Relaxed structures from a DFT study of an O vacancy near the interface of Al2O3 on GaN(0001)

They can include metastable forms and reference structures, such as a clean host or a free molecule. Learned potentials proposed many of the starting structures, and made any amorphous part.

A periodic cell (Al52Ga75H4N75O78, charge +1, net moment 1 μB), relaxed in HSE06:
284
Lattice="11.4785 0 0 -0.4415 11.47 0 -0.3313 -0.3754 23.6772" pbc="T T T"
N 8.742 2.454 0.132
N 2.53 4.004 0.084
N 7.87 5.5 0.051
N 6.964 8.553 0.144
N 0.813 10.116 0.121
N 6.54 0.169 0.235
N 0.339 1.692 0.219
N 10.961 4.772 0.161
N 4.75 6.271 0.191
N 3.891 9.362 0.169
N 1.683 7.065 0.274
N 10.056 7.843 0.274
N 9.171 10.892 0.282
Ga 5.169 1.489 0.69
Ga 2.161 2.199 0.724
Ga 7.358 3.741 0.694
Ga 10.473 3.002 0.804
Ga 4.314 4.469 0.763
Ga 1.234 5.241 0.823
Ga 9.585 6.014 0.809
Ga 6.56 6.753 0.783
Ga 3.479 7.577 0.833
Ga 5.661 9.823 0.816
Ga 2.572 10.64 0.788
Ga 10.962 11.355 0.846
Ga 8.3 0.722 0.857
Ga 0.343 8.359 0.858
Ga 8.689 9.085 0.877
N 5.185 1.445 2.674
N 2.111 2.204 2.69
N 10.498 2.972 2.745
N 7.394 3.731 2.685
N 4.304 4.49 2.722
N 6.529 6.789 2.737
N 2.548 10.626 2.736
N 8.285 0.69 2.781
N 1.228 5.263 2.758
N 9.611 6.022 2.756
N 3.435 7.567 2.766
N 0.35 8.333 2.784
N 8.721 9.093 2.802
N 5.643 9.854 2.754
N 10.949 11.38 2.772
Ga 5.638 3.218 3.342
Ga 6.504 0.182 3.37
Ga 3.434 0.943 3.361
Ga 0.353 1.703 3.382
Ga 8.72 2.482 3.382
Ga 2.548 3.977 3.376
Ga 10.938 4.754 3.395
Ga 7.84 5.502 3.367
Ga 4.76 6.274 3.364
Ga 1.671 7.045 3.405
Ga 10.052 7.807 3.4
Ga 6.953 8.572 3.404
Ga 3.873 9.355 3.389
Ga 0.796 10.114 3.416
Ga 9.171 10.883 3.41
N 6.509 0.179 5.319
N 3.418 0.935 5.317
N 0.341 1.692 5.334
N 8.728 2.467 5.335
N 5.635 3.222 5.3
N 2.534 3.981 5.331
N 10.934 4.749 5.346
N 7.839 5.515 5.318
N 4.75 6.287 5.316
N 1.657 7.04 5.348
N 10.052 7.808 5.347
N 6.957 8.589 5.347
N 3.862 9.353 5.334
N 0.778 10.103 5.354
N 9.173 10.88 5.354
Ga 4.309 4.497 5.932
Ga 6.52 6.796 5.949
Ga 11.381 -0.088 5.993
Ga 8.276 0.679 5.969
Ga 5.182 1.445 5.954
Ga 2.098 2.199 5.984
Ga 10.497 2.962 5.979
Ga 7.395 3.736 5.956
Ga 1.216 5.258 5.988
Ga 9.601 6.022 5.966
Ga 3.424 7.563 5.957
Ga 0.337 8.318 5.989
Ga 8.733 9.091 5.976
Ga 5.627 9.87 5.966
Ga 2.538 10.625 5.978
N -0.09 -0.103 7.947
N 8.274 0.668 7.923
N 5.165 1.447 7.901
N 2.086 2.194 7.946
N 10.502 2.949 7.939
N 7.394 3.735 7.907
N 4.303 4.506 7.878
N 9.591 6.016 7.917
N 6.523 6.816 7.894
N 3.411 7.569 7.905
N 0.336 8.306 7.942
N 8.746 9.091 7.925
N 5.617 9.885 7.914
N 2.519 10.621 7.925
N 1.203 5.256 7.958
Ga 8.721 2.452 8.537
Ga 5.617 3.226 8.513
Ga 2.556 3.98 8.536
Ga 7.821 5.526 8.543
Ga 4.753 6.298 8.486
Ga 6.959 8.617 8.514
Ga 3.85 9.358 8.539
Ga 6.496 0.203 8.569
Ga 3.416 0.919 8.574
Ga 0.328 1.663 8.611
Ga 10.892 4.744 8.568
Ga 1.663 7.047 8.575
Ga 10.05 7.789 8.566
Ga 0.776 10.078 8.607
Ga 9.178 10.881 8.572
N 4.758 6.318 10.41
N 6.964 8.673 10.448
N 6.463 0.259 10.528
N 3.39 0.904 10.532
N 8.723 2.459 10.476
N 5.606 3.243 10.45
N 2.58 3.976 10.5
N 10.858 4.74 10.547
N 7.781 5.531 10.504
N 10.048 7.759 10.517
N 3.835 9.367 10.479
N 9.198 10.892 10.521
N 0.318 1.627 10.606
N 1.679 7.013 10.566
N 0.782 10.01 10.574
Ga 7.374 3.718 11.042
Ga 1.2 5.204 11.015
Ga 2.104 2.193 11.125
Ga 10.458 2.926 11.128
Ga 4.357 4.558 11.063
Ga 6.485 6.874 11.054
Ga 3.47 7.584 11.082
Ga 8.754 9.114 11.062
Ga 5.604 9.929 11.074
Ga 8.265 0.677 11.173
Ga 5.108 1.521 11.188
Ga 9.511 6.025 11.209
Ga 0.318 8.225 11.233
Ga 2.519 10.593 11.206
Ga -0.527 11.262 11.284
H 8.325 0.656 12.716
O 6.529 7.403 12.822
O 7.31 3.35 12.87
O 4.773 4.79 12.909
O 1.05 4.975 12.861
O 3.854 7.518 12.892
O 9.045 8.981 12.898
O 5.275 10.029 12.886
O 4.679 1.988 12.993
O 1.871 2.372 12.964
O 10.417 2.977 13.087
O 8.977 6.158 13.057
O 0.193 7.818 13.132
O -0.267 10.689 13.093
O 2.522 10.79 13.091
Al 8.086 7.706 13.614
Al 5.616 3.335 13.75
Al 0.599 3.444 13.718
Al 5.249 8.42 13.795
Al 8.735 2.894 13.883
Al 4.033 6.076 13.902
Al 0.829 6.36 13.93
Al 10.55 9.195 14.025
Al 4.11 10.932 13.99
Al 1.118 11.046 14.312
Al 3.008 2.315 14.357
O 2.427 6.182 14.743
O 8.69 1.343 14.773
Al 9.334 5.741 14.755
O 6.931 8.644 14.828
O -0.333 5.392 14.922
O 5.588 0.486 15.006
O 4.164 3.586 14.989
O 9.572 7.622 15.021
O 4.248 9.445 14.997
O 8.973 4.07 15.145
O 5.064 6.86 15.073
O 0.48 0.724 15.203
O 3.151 0.676 15.161
O 6.69 2.997 15.218
O 0.652 9.512 15.229
O 9.426 10.254 15.209
O 1.455 3.077 15.256
Al 10.198 0.508 15.364
Al 7.053 1.204 15.598
O 7.571 5.994 15.686
Al 7.903 9.703 15.885
Al 6.471 7.346 16.115
Al 7.469 4.26 16.267
Al 4.544 0.849 16.5
Al 2.496 6.515 16.476
Al 0.707 2.046 16.587
O 7.255 11.135 16.56
Al 4.342 3.953 16.711
Al -0.171 5.263 16.707
Al 4.089 9.194 16.686
O 10.398 1.553 16.774
Al 9.483 7.68 16.811
O 0.781 6.74 16.85
O 2.657 8.219 16.859
Al 0.909 8.811 16.85
O 7.906 8.354 17.064
O 6.172 1.471 17.215
O 9.751 5.998 17.225
O 3.833 2.359 17.276
O 5.929 4.522 17.354
O 3.219 5.207 17.4
O 5.329 8.071 17.369
O 10.644 8.827 17.432
O 0.141 3.703 17.458
O 4.015 10.777 17.494
O 8.539 3.821 17.725
Al 9.545 2.434 17.982
Al 7.139 0.373 18.084
O 1.532 1.452 18.117
O 1.448 9.791 18.44
O 8.524 1.167 18.727
Al 9.034 5.246 18.758
Al 3.306 2.315 18.959
Al 5.061 7.693 19.083
Al 10.377 9.458 19.056
Al 1.589 -0.009 19.153
Al 5.886 4.625 19.183
Al 0.357 3.475 19.332
O 5.946 10.791 19.276
O -0.588 11.127 19.291
O 10.558 2.258 19.442
O 2.17 3.675 19.374
O 10.732 4.983 19.445
Al 2.984 5.294 19.395
O 4.673 6.011 19.402
O 8.751 10.126 19.382
Al 4.123 10.657 19.394
O 1.732 6.607 19.496
O 3.719 8.825 19.452
O 3.388 0.585 19.579
Al 1.894 8.443 19.624
Al 9.884 0.561 19.701
O 4.805 3.278 19.671
O 7.524 5.13 19.734
Al -0.063 6.561 19.939
O 6.498 8.107 19.946
O 0 8.338 19.904
Al 7.171 9.677 19.865
O 1.58 -0.242 21.16
O 6.743 2.104 21.35
O 0.548 3.618 21.299
O 3.073 5.122 21.317
O 3.963 10.624 21.332
O 9.348 0.653 21.419
O 1.947 8.689 21.441
O 3.424 2.277 21.556
Al 5.249 2.953 21.58
O 8.982 3.852 21.602
O 5.807 4.778 21.564
O 10.847 6.274 21.627
O 7.318 9.735 21.631
Al 3.167 0.468 21.713
Al 7.606 5.122 21.689
O 8.047 6.916 21.72
O 4.814 7.643 21.733
O 10.142 9.297 21.757
Al 8.346 2.141 21.933
Al 2.247 3.634 21.87
Al 6.644 8.066 21.891
Al 0.505 9.709 21.913
Al 10.628 4.475 21.974
Al 4.486 5.896 22.018
Al 3.62 8.992 21.985
Al 9.672 7.527 22.117
Al 8.822 10.483 22.141
H 6.242 -0.227 22.893
H -0.02 1.295 22.878
H 1.334 6.707 22.934
N 3.099 0.517 23.674
N 5.266 2.869 23.664

A periodic cell (Al52Ga75H4N75O78), relaxed in HSE06:
284
Lattice="11.4785 0 0 -0.4415 11.47 0 -0.3313 -0.3754 23.6772" pbc="T T T"
N 0.793 10.087 0.05
N 8.733 2.454 0.13
N 2.523 4.003 0.075
N 10.949 4.778 0.12
N 7.851 5.492 0.053
N 6.532 0.17 0.244
N 0.331 1.685 0.201
N 4.739 6.267 0.187
N 6.954 8.555 0.159
N 3.899 9.363 0.192
N 1.677 7.061 0.263
N 10.033 7.833 0.283
N 9.147 10.894 0.291
Ga 5.152 1.481 0.68
Ga 2.152 2.195 0.703
Ga 7.346 3.736 0.686
Ga 2.541 10.625 0.75
Ga 10.471 3.009 0.776
Ga 4.304 4.466 0.756
Ga 1.217 5.239 0.797
Ga 9.574 6.002 0.793
Ga 6.55 6.75 0.778
Ga 3.47 7.574 0.827
Ga 0.329 8.352 0.832
Ga 5.661 9.826 0.833
Ga 10.961 11.335 0.803
Ga 8.292 0.729 0.863
Ga 8.68 9.083 0.882
N 5.178 1.441 2.671
N 2.107 2.202 2.676
N 10.496 2.971 2.728
N 7.389 3.728 2.684
N 4.301 4.489 2.719
N 1.222 5.261 2.743
N 6.525 6.787 2.738
N 2.536 10.622 2.714
N 10.948 11.374 2.745
N 8.282 0.691 2.788
N 9.607 6.014 2.75
N 3.43 7.564 2.764
N 0.346 8.329 2.77
N 8.717 9.09 2.808
N 5.642 9.854 2.769
Ga 3.426 0.936 3.345
Ga 5.633 3.214 3.336
Ga 6.501 0.184 3.372
Ga 0.349 1.697 3.361
Ga 8.721 2.484 3.374
Ga 2.542 3.976 3.362
Ga 10.936 4.75 3.385
Ga 7.837 5.499 3.36
Ga 4.757 6.272 3.36
Ga 1.665 7.042 3.393
Ga 10.051 7.801 3.389
Ga 6.952 8.568 3.407
Ga 3.863 9.357 3.377
Ga 0.79 10.11 3.402
Ga 9.174 10.882 3.4
N 6.513 0.18 5.322
N 3.418 0.933 5.306
N 0.343 1.69 5.32
N 8.735 2.468 5.331
N 5.637 3.221 5.298
N 2.535 3.981 5.322
N 10.937 4.747 5.341
N 7.843 5.514 5.315
N 4.754 6.287 5.315
N 1.658 7.039 5.343
N 10.057 7.805 5.342
N 3.862 9.354 5.328
N 0.779 10.102 5.347
N 9.18 10.878 5.349
N 6.961 8.586 5.35
Ga 5.181 1.445 5.949
Ga 4.31 4.497 5.927
Ga 11.386 -0.088 5.992
Ga 8.284 0.679 5.963
Ga 2.099 2.198 5.975
Ga 10.504 2.96 5.977
Ga 7.401 3.735 5.952
Ga 1.219 5.258 5.985
Ga 9.605 6.021 5.965
Ga 6.526 6.793 5.95
Ga 3.426 7.564 5.951
Ga 0.339 8.318 5.986
Ga 8.74 9.089 5.974
Ga 5.63 9.867 5.96
Ga 2.538 10.626 5.974
N -0.079 -0.099 7.948
N 8.289 0.667 7.917
N 5.17 1.447 7.896
N 2.092 2.196 7.937
N 10.515 2.949 7.938
N 7.408 3.737 7.904
N 4.31 4.508 7.872
N 9.602 6.018 7.916
N 6.537 6.812 7.896
N 3.422 7.571 7.902
N 0.343 8.309 7.941
N 8.76 9.089 7.926
N 5.628 9.88 7.908
N 2.527 10.624 7.923
N 1.212 5.257 7.958
Ga 8.734 2.451 8.537
Ga 5.629 3.23 8.504
Ga 2.566 3.977 8.537
Ga 4.765 6.298 8.487
Ga 6.973 8.616 8.515
Ga 3.859 9.362 8.536
Ga 6.508 0.202 8.554
Ga 3.419 0.925 8.579
Ga 0.342 1.665 8.624
Ga 10.901 4.745 8.573
Ga 7.837 5.526 8.554
Ga 1.673 7.052 8.572
Ga 10.061 7.786 8.579
Ga 0.785 10.08 8.613
Ga 9.191 10.878 8.578
N 5.626 3.249 10.433
N 4.78 6.318 10.412
N 6.984 8.671 10.449
N 6.484 0.254 10.503
N 3.395 0.918 10.535
N 8.739 2.457 10.475
N 2.597 3.977 10.499
N 10.872 4.742 10.549
N 7.807 5.532 10.518
N 10.065 7.753 10.533
N 3.85 9.377 10.476
N 9.217 10.887 10.528
N 0.338 1.633 10.62
N 1.697 7.025 10.559
N 0.797 10.015 10.58
Ga 7.388 3.716 11.047
Ga 1.219 5.213 11.003
Ga 10.472 2.929 11.142
Ga 4.375 4.554 11.063
Ga 6.509 6.874 11.067
Ga 3.49 7.59 11.076
Ga 8.772 9.111 11.087
Ga 5.625 9.93 11.061
Ga 8.279 0.675 11.169
Ga 5.138 1.518 11.166
Ga 2.118 2.209 11.177
Ga 0.336 8.23 11.246
Ga 2.534 10.607 11.212
Ga 9.532 6.02 11.254
Ga -0.51 11.268 11.301
H 8.319 0.64 12.71
O 1.078 5.022 12.835
O 6.584 7.401 12.833
O 7.316 3.354 12.869
O 4.784 4.772 12.912
O 3.906 7.528 12.876
O 9.081 8.971 12.92
O 5.322 10.029 12.875
O 4.768 1.932 12.95
O 1.849 2.442 13.012
O 10.403 3.003 13.086
O 9.031 6.142 13.117
O 0.223 7.841 13.15
O -0.242 10.711 13.107
O 2.548 10.813 13.097
Al 5.609 3.297 13.745
Al 8.142 7.684 13.653
Al 0.539 3.563 13.774
Al 5.299 8.422 13.8
Al 8.727 2.904 13.891
Al 4.07 6.087 13.885
Al 0.851 6.379 13.937
Al 4.153 10.935 13.955
Al 10.58 9.209 14.061
Al 1.137 11.086 14.339
Al 2.887 2.36 14.469
O 2.467 6.182 14.71
O 8.678 1.336 14.761
O 6.972 8.639 14.844
O -0.276 5.262 14.856
Al 9.357 5.735 14.868
O 5.564 0.491 15.015
O 4.143 3.558 14.991
O 4.281 9.453 14.98
O 5.088 6.873 15.064
O 9.624 7.622 15.08
O 0.465 0.746 15.232
O 3.098 0.71 15.19
O 6.679 2.988 15.219
O 8.968 4.046 15.17
O 0.684 9.549 15.237
O 9.451 10.265 15.227
O 1.402 3.114 15.312
Al 10.184 0.525 15.383
Al 7.046 1.193 15.597
O 7.556 5.975 15.687
Al 7.953 9.676 15.92
Al 6.501 7.343 16.123
Al 7.46 4.247 16.284
Al 2.508 6.529 16.441
Al 4.527 0.855 16.503
Al 0.67 2.039 16.638
O 7.259 11.115 16.559
Al 4.324 3.955 16.715
Al -0.102 5.203 16.658
O 0.782 6.725 16.723
Al 4.11 9.198 16.67
O 10.357 1.576 16.794
O 2.674 8.224 16.829
Al 9.56 7.637 16.933
Al 0.949 8.869 16.862
O 9.779 5.885 17.045
O 7.953 8.32 17.08
O 6.168 1.462 17.211
O 3.817 2.363 17.29
O 5.903 4.521 17.356
O 3.191 5.213 17.38
O 5.349 8.074 17.359
O 0.146 3.69 17.502
O 10.713 8.849 17.468
O 4.011 10.778 17.479
O 8.51 3.845 17.759
Al 9.515 2.46 18.023
Al 7.136 0.364 18.081
O 1.52 1.432 18.139
O 1.507 9.793 18.436
O 8.499 1.177 18.742
Al 9.047 5.335 18.747
Al 3.297 2.317 18.981
Al 5.063 7.684 19.069
Al 10.315 9.387 19.118
Al 1.56 -0.04 19.164
Al 5.864 4.628 19.187
O 5.925 10.79 19.266
O -0.619 11.084 19.276
Al 0.332 3.477 19.372
O 2.159 3.688 19.384
Al 2.9 5.345 19.381
O 4.626 6.011 19.393
O 1.625 6.651 19.42
O 3.737 8.82 19.432
O 8.704 10.145 19.388
Al 4.107 10.651 19.381
O 10.554 2.229 19.457
O 10.684 4.932 19.518
O 3.39 0.584 19.59
Al 9.867 0.535 19.693
O 4.813 3.256 19.677
O 7.499 5.157 19.729
Al 1.922 8.445 19.654
Al -0.291 6.688 19.842
O 6.487 8.099 19.947
Al 7.135 9.678 19.875
O 0.091 8.533 20.11
O 1.584 -0.3 21.124
O 0.536 3.592 21.314
O 3.027 5.158 21.309
O 3.974 10.62 21.333
O 9.324 0.648 21.419
O 6.727 2.089 21.365
O 3.403 2.276 21.548
O 2.034 8.634 21.475
Al 5.234 2.94 21.566
O 8.951 3.852 21.601
O 5.776 4.77 21.558
O 10.809 6.317 21.607
O 7.249 9.751 21.643
Al 3.152 0.448 21.682
Al 7.579 5.117 21.668
O 7.999 6.906 21.742
O 4.821 7.637 21.748
O 10.029 9.28 21.775
Al 0.475 9.589 21.782
Al 8.336 2.14 21.926
Al 2.234 3.642 21.855
Al 10.609 4.511 21.899
Al 6.623 8.065 21.899
Al 4.461 5.896 22.007
Al 3.655 8.998 22.013
Al 9.617 7.526 22.122
Al 8.764 10.486 22.149
H 6.238 -0.235 22.902
H -0.024 1.295 22.86
H 1.337 6.712 22.922
N 3.085 0.509 23.657
N 5.252 2.861 23.664
